Relaxed structures from a DFT study of gaseous Co(PF3)2; name: bis(trifluorophosphine)cobalt

They can include metastable forms and fragments. An ion may have rearranged or come apart. Learned potentials proposed many of the starting structures.

The neutral form of Co(PF3)2 (1 Co, 6 F and 2 P atoms, doublet), relaxed in ωB97X-D3(BJ):
9
pbc="F F F"
Co -0.528 0.084 0.379
F 2.275 -1.206 0.973
P 0.832 -0.988 1.541
F 0.528 -2.482 1.913
F 1.252 -0.485 2.967
F -1.308 2.55 -1.478
P -0.981 1.015 -1.432
F -2.18 0.506 -2.307
F 0.11 1.007 -2.556

The cation of Co(PF3)2 (1 Co, 6 F and 2 P atoms, charge +1, triplet), relaxed in ωB97X-D3(BJ):
9
pbc="F F F"
Co -0.011 0 0.007
F 2.563 -1.198 1.606
P 1.032 -1.121 1.694
F 0.646 -2.597 1.863
F 0.82 -0.57 3.112
F -1.043 2.653 -1.581
P -1.035 1.121 -1.691
F -2.522 0.809 -1.915
F -0.449 0.904 -3.094

The anion of Co(PF3)2 (1 Co, 6 F and 2 P atoms, charge -1, singlet), relaxed in ωB97X-D3(BJ):
9
pbc="F F F"
Co -1.073 0.063 0.697
F 1.799 -0.941 0.358
P 0.541 -0.837 1.346
F 0.66 -2.399 1.79
F 1.456 -0.338 2.594
F -1.127 2.436 -1.444
P -0.94 0.859 -1.087
F -1.78 0.389 -2.399
F 0.464 0.768 -1.855
